Relaxed point defects in YHoLi2Te4 (P-3m1)

Each is one defect in a periodic cell, named by the atoms that it adds and removes. Nearby atoms may have rearranged, and its site needn't be the most stable one. Unless it was free, the lattice is the bulk crystal's, which may come from another functional.

Ho in place of one Te atom (Ho8Li14Te27Y7, charge +3), relaxed in r2SCAN+rVV10:
56
Lattice="-8.5413 -7.3969 0 -10.6766 3.6985 0 0 0 -14.2073" pbc="T T T"
Te -12.778 -4.989 -12.426
Te -14.98 -1.266 -12.405
Te -10.656 -1.258 -12.394
Te -6.456 -1.265 -12.417
Te -2.161 -1.202 -12.402
Te -8.516 2.496 -12.416
Ho -8.526 -4.908 -10.793
Li -11.459 -3.292 -10.779
Li -5.612 -3.257 -10.791
Li -10.673 2.829 -10.796
Li -14.885 -3.766 -10.708
Li -4.356 -0.017 -10.713
Li -8.504 0.079 -10.694
Li -12.809 0.012 -10.632
Te -10.64 -6.117 -9.068
Te -8.53 -2.49 -9.051
Te -17.118 -2.447 -9.067
Te -6.392 1.242 -8.931
Te -12.921 -2.391 -8.831
Te -4.152 -2.391 -8.829
Te -10.658 1.122 -8.835
Ho -14.957 -3.731 -7.082
Ho -10.696 -3.668 -7.119
Ho -6.372 -3.694 -7.124
Ho -8.498 0.012 -7.083
Ho -4.29 0.033 -7.08
Ho -10.688 3.677 -7.123
Ho -12.801 0.009 -6.996
Te -8.542 -4.93 -5.377
Te -12.804 -4.912 -5.325
Te -14.99 -1.256 -5.31
Te -10.627 -1.255 -5.304
Te -6.394 -1.255 -5.332
Te -2.13 -1.175 -5.3
Te -8.566 2.469 -5.324
Li -8.546 -7.36 -3.581
Li -14.968 -3.704 -3.564
Li -10.639 -3.712 -3.591
Li -6.427 -3.74 -3.595
Li -8.536 -0.021 -3.569
Li -4.265 0.016 -3.567
Li -12.811 0 -3.524
Te -17.089 -2.468 -1.86
Te -12.786 -2.469 -1.859
Te -8.533 -2.482 -1.867
Te -4.278 -2.486 -1.866
Te -6.41 1.227 -1.885
Te -10.659 -6.162 -1.849
Te -10.682 1.262 -1.848
Y -14.934 -3.703 -0.074
Y -10.66 -3.7 -0.062
Y -6.407 -3.71 -0.069
Y -8.557 -0.008 -0.067
Y -4.279 -0.019 -0.082
Y -8.541 -7.372 -0.042
Y -12.803 -0.002 -0.047

Ho in place of one Te atom (Ho8Li14Te27Y7, charge +5), relaxed in r2SCAN+rVV10:
56
Lattice="-8.5413 -7.3969 0 -10.6766 3.6985 0 0 0 -14.2073" pbc="T T T"
Y -14.963 -3.735 -14.156
Y -6.369 -3.677 -14.198
Y -10.745 -3.648 -14.183
Y -10.706 3.659 -14.205
Y -12.817 0.015 -14.095
Y -8.515 0.044 -14.138
Y -4.331 0.024 -14.139
Te -8.561 -4.926 -12.467
Te -12.823 -4.909 -12.363
Te -15.005 -1.257 -12.37
Te -6.414 -1.26 -12.363
Te -10.642 -1.246 -12.356
Te -2.146 -1.172 -12.362
Te -8.585 2.491 -12.364
Li -8.561 -7.302 -10.744
Li -6.47 -3.766 -10.742
Li -15.034 -3.721 -10.684
Li -10.601 -3.719 -10.735
Li -8.472 -0.069 -10.675
Li -12.796 0.012 -10.709
Li -4.242 0.08 -10.673
Te -12.883 -2.424 -9.041
Te -4.154 -2.427 -9.027
Te -10.637 1.113 -9.03
Te -6.386 1.207 -8.955
Te -10.598 -6.142 -8.888
Te -8.515 -2.577 -8.884
Te -17.132 -2.446 -8.9
Ho -10.883 -3.59 -7.321
Ho -6.158 -3.609 -7.312
Ho -10.655 3.438 -7.317
Ho -14.974 -3.717 -7.2
Ho -8.49 -0.076 -7.18
Ho -12.773 -0.016 -7.159
Ho -4.233 0.012 -7.183
Te -12.76 -4.979 -5.367
Te -14.95 -1.274 -5.366
Te -8.52 2.473 -5.377
Te -10.614 -1.308 -5.343
Te -6.43 -1.327 -5.336
Te -2.09 -1.19 -5.344
Li -5.563 -3.32 -3.699
Li -11.593 -3.214 -3.74
Li -10.615 2.779 -3.716
Li -14.873 -3.811 -3.612
Li -4.418 -0.047 -3.586
Li -8.477 0.107 -3.584
Li -12.798 0.025 -3.498
Ho -8.615 -4.855 -3.344
Te -17.129 -2.441 -1.996
Te -10.715 -6.135 -1.932
Te -8.557 -2.425 -1.901
Te -6.409 1.247 -1.833
Te -12.959 -2.383 -1.733
Te -4.166 -2.373 -1.74
Te -10.661 1.116 -1.745

Ho in place of one Te atom (Ho8Li14Te27Y7, charge +2, atomic moments summing to 0.6 μB), relaxed in r2SCAN+rVV10:
56
Lattice="-8.5413 -7.3969 0 -10.6766 3.6985 0 0 0 -14.2073" pbc="T T T"
Te -12.662 -4.93 -12.353
Te -14.936 -1.215 -12.387
Te -10.618 -1.159 -12.414
Te -6.396 -1.242 -12.407
Te -8.409 2.497 -12.429
Te -2.065 -1.117 -12.342
Ho -8.803 -5.091 -10.88
Li -10.472 2.811 -10.757
Li -14.862 -3.763 -10.678
Li -5.799 -3.351 -10.742
Li -11.338 -3.106 -10.728
Li -8.49 0.039 -10.687
Li -4.359 -0.023 -10.657
Li -12.847 0.054 -10.611
Te -8.596 -2.563 -9.077
Te -17.2 -2.488 -9.076
Te -10.757 -6.193 -8.944
Te -6.437 1.21 -8.919
Te -12.968 -2.413 -8.83
Te -4.229 -2.431 -8.839
Te -10.709 1.092 -8.826
Ho -6.458 -3.746 -7.167
Ho -15.037 -3.727 -7.093
Ho -10.747 -3.7 -7.108
Ho -8.533 -0.062 -7.101
Ho -10.726 3.642 -7.108
Ho -12.863 -0.01 -6.991
Ho -4.35 -0.008 -7.049
Te -8.584 -4.956 -5.364
Te -12.861 -4.927 -5.318
Te -15.032 -1.262 -5.297
Te -10.674 -1.275 -5.299
Te -6.439 -1.296 -5.305
Te -2.169 -1.209 -5.274
Te -8.592 2.424 -5.322
Li -8.535 -7.369 -3.56
Li -14.941 -3.682 -3.574
Li -10.663 -3.715 -3.571
Li -6.417 -3.731 -3.606
Li -8.529 -0.013 -3.585
Li -4.273 0.009 -3.555
Li -12.828 0.009 -3.523
Te -8.492 -2.449 -1.865
Te -6.343 1.264 -1.861
Te -10.621 -6.134 -1.832
Te -17.023 -2.447 -1.842
Te -12.726 -2.425 -1.828
Te -4.251 -2.444 -1.825
Te -10.644 1.305 -1.834
Y -8.494 0.029 -0.071
Y -8.477 -7.319 -0.012
Y -14.847 -3.662 -0.048
Y -10.585 -3.668 -0.027
Y -6.384 -3.69 -0.044
Y -4.215 0.026 -0.032
Y -12.766 0.062 -0.024

Ho in place of one Te atom (Ho8Li14Te27Y7, charge +4, atomic moments summing to 0.4 μB), relaxed in r2SCAN+rVV10:
56
Lattice="-8.5413 -7.3969 0 -10.6766 3.6985 0 0 0 -14.2073" pbc="T T T"
Te -12.781 -4.976 -12.439
Te -14.984 -1.264 -12.42
Te -10.648 -1.272 -12.409
Te -6.452 -1.273 -12.424
Te -2.144 -1.199 -12.418
Te -8.532 2.5 -12.431
Li -11.488 -3.276 -10.782
Li -5.588 -3.25 -10.79
Li -10.675 2.802 -10.792
Li -14.879 -3.778 -10.702
Li -4.371 -0.022 -10.7
Li -8.498 0.099 -10.685
Ho -8.532 -4.9 -10.604
Li -12.805 0.008 -10.612
Te -10.659 -6.128 -9.052
Te -17.105 -2.457 -9.049
Te -8.53 -2.468 -9.026
Te -6.392 1.242 -8.924
Te -12.925 -2.392 -8.823
Te -4.151 -2.389 -8.821
Te -10.656 1.118 -8.827
Ho -14.943 -3.739 -7.064
Ho -10.705 -3.662 -7.1
Ho -6.361 -3.691 -7.103
Ho -8.498 0.028 -7.063
Ho -4.305 0.023 -7.062
Ho -10.688 3.666 -7.102
Ho -12.802 0.008 -6.991
Te -8.542 -4.929 -5.378
Te -12.799 -4.919 -5.305
Te -14.988 -1.26 -5.298
Te -10.626 -1.254 -5.292
Te -6.4 -1.258 -5.311
Te -2.135 -1.175 -5.289
Te -8.564 2.476 -5.303
Li -8.551 -7.345 -3.608
Li -14.988 -3.705 -3.577
Li -10.624 -3.713 -3.614
Li -6.437 -3.745 -3.616
Li -12.807 0.004 -3.565
Li -8.518 -0.036 -3.578
Li -4.259 0.033 -3.578
Te -12.824 -2.451 -1.903
Te -4.239 -2.465 -1.901
Te -10.673 1.219 -1.89
Te -6.406 1.228 -1.886
Te -10.642 -6.148 -1.843
Te -17.114 -2.453 -1.849
Te -8.531 -2.509 -1.849
Y -14.96 -3.702 -0.085
Y -6.306 -3.656 -0.131
Y -10.764 -3.644 -0.131
Y -12.801 -0.005 -0.053
Y -8.537 -0.023 -0.074
Y -4.267 0.001 -0.087
Y -10.68 3.608 -0.116

Ho in place of one Li atom (Ho8Li13Te28Y7, charge +2), loosely relaxed in r2SCAN+rVV10:
56
Lattice="-8.5413 -7.3969 0 -10.6766 3.6985 0 0 0 -14.2073" pbc="T T T"
Te -12.818 -4.93 -12.37
Te -8.543 -4.928 -12.408
Te -14.951 -1.234 -12.371
Te -10.675 -1.236 -12.367
Te -6.406 -1.232 -12.386
Te -2.142 -1.234 -12.406
Te -8.54 2.462 -12.407
Li -14.891 -3.688 -10.649
Li -10.711 -3.658 -10.643
Li -6.37 -3.658 -10.641
Li -12.842 -0.05 -10.643
Li -8.503 -0.037 -10.646
Li -4.327 -0.005 -10.645
Ho -0.002 0.002 -10.638
Te -10.677 -6.151 -8.871
Te -17.072 -2.459 -8.875
Te -12.808 -2.46 -8.895
Te -8.544 -2.455 -8.908
Te -4.268 -2.464 -8.907
Te -10.676 1.229 -8.875
Te -6.401 1.235 -8.905
Ho -14.909 -3.734 -7.071
Ho -6.415 -3.66 -7.077
Ho -10.667 -3.644 -7.072
Ho -12.862 -0.015 -7.069
Ho -8.507 -0.011 -7.076
Ho -4.3 -0.023 -7.075
Ho -0.002 -0.002 -6.947
Te -12.791 -4.94 -5.301
Te -8.549 -4.91 -5.278
Te -14.971 -1.252 -5.306
Te -10.684 -1.212 -5.303
Te -6.411 -1.235 -5.272
Te -2.161 -1.245 -5.273
Te -8.526 2.451 -5.276
Li -8.54 -7.395 -3.567
Li -14.932 -3.705 -3.571
Li -10.674 -3.679 -3.566
Li -6.389 -3.692 -3.564
Li -12.823 -0.004 -3.568
Li -8.547 -0.019 -3.563
Li -4.285 0.014 -3.56
Te -10.686 -6.149 -1.864
Te -12.806 -2.458 -1.867
Te -17.063 -2.449 -1.866
Te -10.668 1.224 -1.864
Te -8.529 -2.488 -1.842
Te -4.245 -2.442 -1.84
Te -6.426 1.247 -1.842
Y -8.539 -7.393 -0.155
Y -14.919 -3.671 -0.034
Y -10.709 -3.681 -0.031
Y -6.359 -3.68 -0.036
Y -12.799 -0.03 -0.03
Y -8.552 -0.046 -0.034
Y -4.301 0.036 -0.034

Ho in place of one Li atom (Ho8Li13Te28Y7, charge +1, atomic moments summing to 0.6 μB), loosely relaxed in r2SCAN+rVV10:
56
Lattice="-8.5413 -7.3969 0 -10.6766 3.6985 0 0 0 -14.2073" pbc="T T T"
Te -12.813 -4.926 -12.371
Te -8.554 -4.886 -12.394
Te -2.173 -1.25 -12.401
Te -14.953 -1.244 -12.371
Te -10.686 -1.225 -12.369
Te -6.4 -1.238 -12.389
Te -8.512 2.433 -12.384
Li -8.495 -0.064 -10.651
Li -4.34 -0.002 -10.656
Ho -8.538 -7.393 -10.65
Li -14.878 -3.69 -10.645
Li -10.722 -3.631 -10.645
Li -6.356 -3.646 -10.645
Li -12.857 -0.055 -10.649
Te -10.703 -6.127 -8.893
Te -12.816 -2.456 -8.896
Te -8.535 -2.466 -8.911
Te -4.266 -2.453 -8.91
Te -17.043 -2.446 -8.881
Te -10.666 1.194 -8.886
Te -6.402 1.234 -8.909
Ho -14.917 -3.731 -7.075
Ho -10.66 -3.661 -7.081
Ho -6.411 -3.665 -7.081
Ho -12.853 -0.014 -7.076
Ho -8.513 0.001 -7.083
Ho -4.287 -0.017 -7.082
Ho -0.001 0.001 -7.028
Te -12.793 -4.941 -5.303
Te -8.54 -4.913 -5.278
Te -14.967 -1.249 -5.305
Te -10.682 -1.213 -5.305
Te -6.409 -1.233 -5.277
Te -2.153 -1.245 -5.29
Te -8.528 2.456 -5.275
Li -8.541 -7.395 -3.556
Li -14.939 -3.706 -3.565
Li -10.67 -3.687 -3.564
Li -6.393 -3.697 -3.557
Li -12.821 0.001 -3.564
Li -8.55 -0.01 -3.558
Li -4.275 0.014 -3.557
Te -10.688 -6.15 -1.864
Te -12.808 -2.463 -1.861
Te -10.677 1.22 -1.861
Te -17.064 -2.45 -1.846
Te -8.534 -2.484 -1.839
Te -4.25 -2.444 -1.838
Te -6.426 1.246 -1.842
Y -8.539 -7.394 -0.07
Y -14.93 -3.678 -0.029
Y -10.701 -3.696 -0.025
Y -6.367 -3.68 -0.03
Y -12.805 -0.03 -0.029
Y -8.557 -0.029 -0.025
Y -4.297 0.036 -0.032

Y in place of one Te atom (Ho7Li14Te27Y8, charge +1), relaxed in r2SCAN+rVV10:
56
Lattice="-8.5413 -7.3969 0 -10.6766 3.6985 0 0 0 -14.2073" pbc="T T T"
Y -4.119 0.082 -14.194
Te -8.296 2.503 -12.453
Te -14.874 -1.157 -12.382
Te -6.321 -1.221 -12.408
Te -10.56 -1.077 -12.444
Te -12.507 -4.869 -12.288
Te -1.94 -1.017 -12.285
Y -9.145 -5.281 -11.021
Li -14.842 -3.759 -10.68
Li -5.988 -3.468 -10.722
Li -11.203 -2.904 -10.669
Li -8.441 -0.031 -10.721
Li -10.243 2.827 -10.703
Li -4.368 -0.036 -10.615
Li -12.897 0.113 -10.612
Te -8.679 -2.627 -9.121
Te -17.299 -2.525 -9.125
Te -4.318 -2.474 -8.861
Te -13.02 -2.441 -8.854
Te -6.493 1.174 -8.929
Te -10.875 -6.265 -8.831
Te -10.772 1.066 -8.849
Ho -6.542 -3.793 -7.201
Ho -15.11 -3.742 -7.123
Ho -10.809 -3.731 -7.112
Ho -8.595 -0.119 -7.135
Ho -10.776 3.604 -7.116
Ho -4.432 -0.059 -7.015
Ho -12.926 -0.03 -7.009
Te -8.635 -4.992 -5.366
Te -12.931 -4.942 -5.319
Te -15.087 -1.283 -5.319
Te -10.734 -1.291 -5.309
Te -6.518 -1.349 -5.303
Te -2.217 -1.249 -5.265
Te -8.631 2.377 -5.34
Li -8.519 -7.374 -3.553
Li -6.425 -3.754 -3.615
Li -14.914 -3.675 -3.571
Li -10.671 -3.713 -3.564
Li -8.549 -0.009 -3.6
Li -12.835 0.03 -3.518
Li -4.255 0.018 -3.524
Te -8.431 -2.415 -1.882
Te -10.573 -6.108 -1.838
Te -16.934 -2.429 -1.835
Te -12.665 -2.376 -1.817
Te -4.209 -2.395 -1.802
Te -10.596 1.344 -1.833
Te -6.263 1.298 -1.845
Y -8.42 0.066 -0.089
Y -8.394 -7.261 -0.007
Y -6.342 -3.67 -0.041
Y -14.738 -3.629 -0.029
Y -10.491 -3.632 -0.025
Y -12.709 0.132 -0.013

Y in place of one Te atom (Ho7Li14Te27Y8, charge +3), relaxed in r2SCAN+rVV10:
56
Lattice="-8.5413 -7.3969 0 -10.6766 3.6985 0 0 0 -14.2073" pbc="T T T"
Te -12.778 -4.992 -12.432
Te -14.984 -1.27 -12.409
Te -10.656 -1.263 -12.398
Te -6.459 -1.27 -12.42
Te -2.161 -1.204 -12.407
Te -8.519 2.495 -12.422
Y -8.523 -4.896 -10.797
Li -11.486 -3.283 -10.79
Li -5.581 -3.244 -10.801
Li -10.675 2.807 -10.805
Li -14.889 -3.772 -10.711
Li -4.356 -0.015 -10.714
Li -8.503 0.081 -10.696
Li -12.807 0.012 -10.632
Te -10.645 -6.116 -9.061
Te -17.109 -2.449 -9.055
Te -8.53 -2.477 -9.037
Te -6.391 1.242 -8.929
Te -12.922 -2.388 -8.827
Te -4.149 -2.389 -8.824
Te -10.658 1.122 -8.831
Ho -14.958 -3.73 -7.079
Ho -10.695 -3.666 -7.117
Ho -6.37 -3.693 -7.12
Ho -8.496 0.015 -7.079
Ho -4.289 0.036 -7.077
Ho -10.686 3.68 -7.121
Ho -12.801 0.011 -6.991
Te -8.542 -4.928 -5.376
Te -12.803 -4.911 -5.319
Te -14.988 -1.255 -5.306
Te -10.627 -1.253 -5.3
Te -6.394 -1.253 -5.326
Te -2.131 -1.173 -5.296
Te -8.566 2.472 -5.319
Li -8.547 -7.359 -3.579
Li -14.962 -3.699 -3.563
Li -10.638 -3.711 -3.588
Li -6.427 -3.741 -3.592
Li -8.542 -0.017 -3.566
Li -4.266 0.007 -3.565
Li -12.81 -0.002 -3.521
Te -10.665 -6.167 -1.858
Te -17.084 -2.473 -1.868
Te -12.78 -2.473 -1.855
Te -8.533 -2.476 -1.878
Te -4.283 -2.495 -1.864
Te -6.41 1.226 -1.886
Te -10.685 1.265 -1.845
Y -14.934 -3.704 -0.08
Y -10.648 -3.709 -0.067
Y -6.422 -3.72 -0.073
Y -8.558 -0.007 -0.071
Y -4.28 -0.026 -0.087
Y -8.542 -7.36 -0.046
Y -12.806 -0.004 -0.05

Y in place of one Te atom (Ho7Li14Te27Y8, charge +5), relaxed in r2SCAN+rVV10:
56
Lattice="-8.5413 -7.3969 0 -10.6766 3.6985 0 0 0 -14.2073" pbc="T T T"
Y -14.966 -3.743 -14.152
Y -10.748 -3.657 -14.185
Y -6.374 -3.687 -14.201
Y -10.709 3.65 -14.2
Y -12.822 0.007 -14.088
Y -8.516 0.034 -14.139
Y -4.337 0.016 -14.133
Te -8.564 -4.931 -12.466
Te -12.827 -4.914 -12.36
Te -15.012 -1.263 -12.37
Te -10.644 -1.254 -12.356
Te -6.417 -1.272 -12.363
Te -2.15 -1.178 -12.354
Te -8.589 2.48 -12.363
Li -8.561 -7.305 -10.745
Li -6.474 -3.769 -10.747
Li -15.039 -3.723 -10.682
Li -10.601 -3.723 -10.741
Li -8.467 -0.069 -10.677
Li -12.798 0.014 -10.706
Li -4.248 0.084 -10.67
Te -12.884 -2.414 -9.047
Te -4.149 -2.414 -9.032
Te -10.633 1.118 -9.038
Te -6.382 1.218 -8.959
Te -10.591 -6.133 -8.887
Te -8.514 -2.569 -8.89
Te -17.128 -2.436 -8.901
Ho -10.887 -3.576 -7.325
Ho -6.147 -3.595 -7.316
Ho -10.649 3.446 -7.317
Ho -14.97 -3.703 -7.2
Ho -8.483 -0.072 -7.185
Ho -12.775 -0.007 -7.161
Ho -4.226 0.027 -7.184
Te -12.752 -4.965 -5.361
Te -14.949 -1.264 -5.362
Te -8.51 2.478 -5.381
Te -10.615 -1.291 -5.348
Te -6.422 -1.311 -5.342
Te -2.084 -1.18 -5.344
Li -5.576 -3.307 -3.696
Li -11.573 -3.198 -3.727
Li -10.598 2.764 -3.711
Li -14.861 -3.806 -3.605
Li -4.416 -0.051 -3.58
Li -8.479 0.109 -3.584
Li -12.809 0.023 -3.497
Y -8.624 -4.887 -3.367
Te -17.128 -2.458 -1.985
Te -10.728 -6.152 -1.916
Te -8.562 -2.437 -1.908
Te -6.41 1.24 -1.831
Te -12.967 -2.387 -1.73
Te -4.167 -2.381 -1.735
Te -10.667 1.104 -1.741

Y in place of one Te atom (Ho7Li14Te27Y8, charge +2, atomic moments summing to 0.6 μB), relaxed in r2SCAN+rVV10:
56
Lattice="-8.5413 -7.3969 0 -10.6766 3.6985 0 0 0 -14.2073" pbc="T T T"
Y -4.131 0.078 -14.202
Te -10.559 -1.094 -12.457
Te -8.303 2.502 -12.462
Te -14.876 -1.163 -12.385
Te -6.323 -1.216 -12.408
Te -12.508 -4.87 -12.295
Te -1.949 -1.027 -12.291
Y -9.139 -5.281 -11.045
Li -14.849 -3.75 -10.675
Li -5.987 -3.467 -10.719
Li -11.214 -2.905 -10.663
Li -8.44 -0.035 -10.718
Li -10.245 2.824 -10.703
Li -4.364 -0.034 -10.612
Li -12.898 0.113 -10.608
Te -8.67 -2.624 -9.107
Te -17.292 -2.514 -9.112
Te -4.315 -2.471 -8.853
Te -6.49 1.178 -8.921
Te -10.863 -6.256 -8.827
Te -13.02 -2.439 -8.838
Te -10.77 1.066 -8.844
Ho -6.527 -3.784 -7.181
Ho -15.092 -3.761 -7.11
Ho -10.81 -3.727 -7.106
Ho -8.603 -0.101 -7.122
Ho -10.781 3.606 -7.109
Ho -4.422 -0.06 -7.017
Ho -12.925 -0.03 -7.004
Te -8.636 -4.99 -5.363
Te -12.928 -4.948 -5.31
Te -15.093 -1.292 -5.324
Te -10.736 -1.291 -5.301
Te -6.526 -1.346 -5.309
Te -2.218 -1.253 -5.26
Te -8.633 2.382 -5.333
Li -8.522 -7.373 -3.566
Li -6.434 -3.759 -3.615
Li -14.919 -3.676 -3.569
Li -10.665 -3.712 -3.576
Li -8.555 -0.013 -3.599
Li -12.823 0.036 -3.519
Li -4.244 0.026 -3.523
Te -8.425 -2.426 -1.887
Te -10.568 -6.109 -1.837
Te -16.944 -2.416 -1.836
Te -12.671 -2.373 -1.825
Te -4.202 -2.393 -1.805
Te -10.589 1.334 -1.835
Te -6.259 1.305 -1.844
Y -10.517 -3.618 -0.061
Y -8.412 0.056 -0.092
Y -6.326 -3.655 -0.04
Y -19.072 -3.596 -0.03
Y -14.755 -3.618 -0.033
Y -12.711 0.125 -0.018

Y in place of one Te atom (Ho7Li14Te27Y8, charge +4, atomic moments summing to 0.4 μB), relaxed in r2SCAN+rVV10:
56
Lattice="-8.5413 -7.3969 0 -10.6766 3.6985 0 0 0 -14.2073" pbc="T T T"
Te -12.781 -4.978 -12.442
Te -14.987 -1.268 -12.423
Te -10.648 -1.277 -12.411
Te -6.456 -1.28 -12.425
Te -2.145 -1.199 -12.421
Te -8.535 2.5 -12.433
Li -11.508 -3.272 -10.785
Li -5.564 -3.242 -10.795
Li -10.677 2.787 -10.794
Li -14.883 -3.78 -10.698
Li -4.372 -0.019 -10.696
Li -8.497 0.099 -10.68
Y -8.528 -4.894 -10.632
Li -12.803 0.007 -10.606
Te -10.664 -6.127 -9.047
Te -17.099 -2.459 -9.041
Te -8.528 -2.458 -9.016
Te -6.392 1.243 -8.92
Te -12.926 -2.389 -8.818
Te -4.146 -2.386 -8.816
Te -10.655 1.118 -8.823
Ho -14.945 -3.736 -7.061
Ho -10.703 -3.661 -7.101
Ho -6.362 -3.689 -7.104
Ho -8.497 0.028 -7.059
Ho -4.302 0.027 -7.059
Ho -10.688 3.67 -7.104
Ho -12.8 0.009 -6.985
Te -8.542 -4.927 -5.375
Te -12.799 -4.916 -5.3
Te -14.988 -1.258 -5.294
Te -10.626 -1.253 -5.287
Te -6.397 -1.256 -5.306
Te -2.133 -1.173 -5.285
Te -8.566 2.478 -5.298
Li -8.551 -7.344 -3.611
Li -14.986 -3.704 -3.58
Li -10.624 -3.713 -3.617
Li -6.437 -3.745 -3.618
Li -12.806 0.004 -3.566
Li -8.519 -0.036 -3.579
Li -4.26 0.031 -3.58
Te -17.114 -2.456 -1.853
Te -12.826 -2.453 -1.904
Te -8.532 -2.511 -1.851
Te -4.24 -2.467 -1.902
Te -10.673 1.217 -1.89
Te -6.408 1.226 -1.886
Te -10.645 -6.15 -1.847
Y -14.962 -3.704 -0.088
Y -6.308 -3.66 -0.137
Y -10.763 -3.647 -0.137
Y -12.802 -0.007 -0.054
Y -8.538 -0.026 -0.075
Y -4.269 -0.001 -0.089
Y -10.681 3.608 -0.122

Y in place of one Li atom (Ho7Li13Te28Y8, charge +2), loosely relaxed in r2SCAN+rVV10:
56
Lattice="-8.5413 -7.3969 0 -10.6766 3.6985 0 0 0 -14.2073" pbc="T T T"
Te -12.817 -4.931 -12.375
Te -8.542 -4.913 -12.421
Te -14.951 -1.235 -12.377
Te -10.676 -1.235 -12.373
Te -6.408 -1.233 -12.39
Te -2.154 -1.239 -12.419
Te -8.531 2.453 -12.419
Y -8.543 -7.394 -10.634
Li -14.883 -3.689 -10.649
Li -10.714 -3.649 -10.643
Li -6.366 -3.648 -10.642
Li -12.846 -0.056 -10.643
Li -8.501 -0.046 -10.646
Li -4.336 -0.003 -10.646
Te -10.69 -6.141 -8.86
Te -17.058 -2.454 -8.863
Te -12.809 -2.46 -8.892
Te -8.543 -2.457 -8.906
Te -4.268 -2.461 -8.903
Te -10.674 1.216 -8.861
Te -6.402 1.237 -8.903
Ho -14.905 -3.736 -7.067
Ho -6.416 -3.658 -7.075
Ho -10.668 -3.641 -7.068
Ho -12.865 -0.016 -7.065
Ho -8.503 -0.012 -7.073
Ho -4.301 -0.022 -7.072
Ho -0.003 0 -6.942
Te -12.79 -4.944 -5.299
Te -8.546 -4.909 -5.275
Te -14.974 -1.249 -5.303
Te -10.682 -1.207 -5.299
Te -6.411 -1.236 -5.265
Te -2.162 -1.246 -5.271
Te -8.526 2.449 -5.273
Li -8.54 -7.396 -3.565
Li -14.931 -3.706 -3.573
Li -10.674 -3.679 -3.569
Li -6.389 -3.692 -3.561
Li -12.824 -0.004 -3.569
Li -8.547 -0.019 -3.561
Li -4.284 0.014 -3.558
Te -10.689 -6.146 -1.865
Te -12.804 -2.458 -1.872
Te -17.058 -2.448 -1.867
Te -10.67 1.218 -1.864
Te -8.535 -2.491 -1.844
Te -4.242 -2.443 -1.842
Te -6.428 1.25 -1.845
Y -8.538 -7.391 -0.164
Y -14.916 -3.672 -0.038
Y -10.713 -3.682 -0.034
Y -6.354 -3.677 -0.04
Y -8.549 -0.051 -0.038
Y -12.802 -0.035 -0.033
Y -4.309 0.04 -0.039

Y in place of one Li atom (Ho7Li13Te28Y8, charge +1, atomic moments summing to 0.6 μB), loosely relaxed in r2SCAN+rVV10:
56
Lattice="-8.5413 -7.3969 0 -10.6766 3.6985 0 0 0 -14.2073" pbc="T T T"
Te -12.812 -4.927 -12.373
Te -8.553 -4.871 -12.403
Te -2.187 -1.257 -12.41
Te -14.952 -1.244 -12.373
Te -10.688 -1.225 -12.371
Te -6.401 -1.238 -12.391
Te -8.498 2.423 -12.398
Y -8.539 -7.393 -10.653
Li -8.495 -0.068 -10.65
Li -4.345 -0.001 -10.654
Li -14.874 -3.691 -10.644
Li -10.722 -3.627 -10.645
Li -6.354 -3.641 -10.646
Li -12.858 -0.058 -10.648
Te -10.715 -6.119 -8.883
Te -12.815 -2.456 -8.893
Te -8.533 -2.467 -8.908
Te -4.266 -2.453 -8.907
Te -17.035 -2.44 -8.873
Te -10.666 1.186 -8.875
Te -6.403 1.234 -8.907
Ho -14.918 -3.731 -7.072
Ho -10.659 -3.659 -7.077
Ho -6.41 -3.666 -7.078
Ho -12.853 -0.012 -7.073
Ho -8.515 0 -7.08
Ho -4.286 -0.018 -7.078
Ho -0.002 0.001 -7.029
Te -12.793 -4.941 -5.301
Te -8.539 -4.913 -5.277
Te -14.966 -1.248 -5.303
Te -10.683 -1.213 -5.302
Te -6.408 -1.232 -5.273
Te -2.153 -1.245 -5.286
Te -8.528 2.455 -5.274
Li -8.541 -7.395 -3.557
Li -14.941 -3.707 -3.566
Li -10.668 -3.687 -3.565
Li -6.393 -3.699 -3.558
Li -12.822 0.002 -3.565
Li -8.552 -0.01 -3.558
Li -4.274 0.014 -3.557
Te -10.687 -6.149 -1.866
Te -12.807 -2.463 -1.865
Te -10.677 1.22 -1.863
Te -17.065 -2.451 -1.847
Te -8.533 -2.485 -1.842
Te -4.25 -2.446 -1.841
Te -6.426 1.246 -1.844
Y -8.54 -7.395 -0.065
Y -14.93 -3.677 -0.031
Y -10.701 -3.695 -0.028
Y -6.366 -3.681 -0.033
Y -12.805 -0.028 -0.031
Y -8.559 -0.033 -0.029
Y -4.296 0.035 -0.035
